Relaxed crystal structures

Ba2AgScO4 (P4/mmm), relaxed in r2SCAN+rVV10:
{"group": "P4/mmm", "cell": {"a": 4.103, "c": 8.377}, "sites": [["Ag", "1a", 0, 0, 0], ["Ba", "2h", 0.5, 0.5, 0.2784], ["Sc", "1b", 0, 0, 0.5], ["O", "2e", 0, 0.5, 0.5], ["O", "2g", 0, 0, 0.2395]]}

Sr3Sc2O6 (I4/mmm), relaxed in r2SCAN+rVV10:
{"group": "I4/mmm", "cell": {"a": 4.044, "c": 19.992}, "sites": [["Sr", "2a", 0, 0, 0], ["Sr", "4e", 0, 0, 0.181], ["Sc", "4e", 0, 0, 0.3988], ["O", "4e", 0, 0, 0.3012], ["O", "8g", 0, 0.5, 0.0823]]}

Sr3Sc2O6 (R-3c), relaxed in r2SCAN+rVV10:
{"group": "R-3c", "cell": {"a": 9.791, "c": 11.19}, "sites": [["Sr", "18e", 0.3629, 0, 0.25], ["Sc", "6a", 0, 0, 0.25], ["Sc", "6b", 0, 0, 0], ["O", "36f", 0.1726, 0.0197, 0.1196]]}
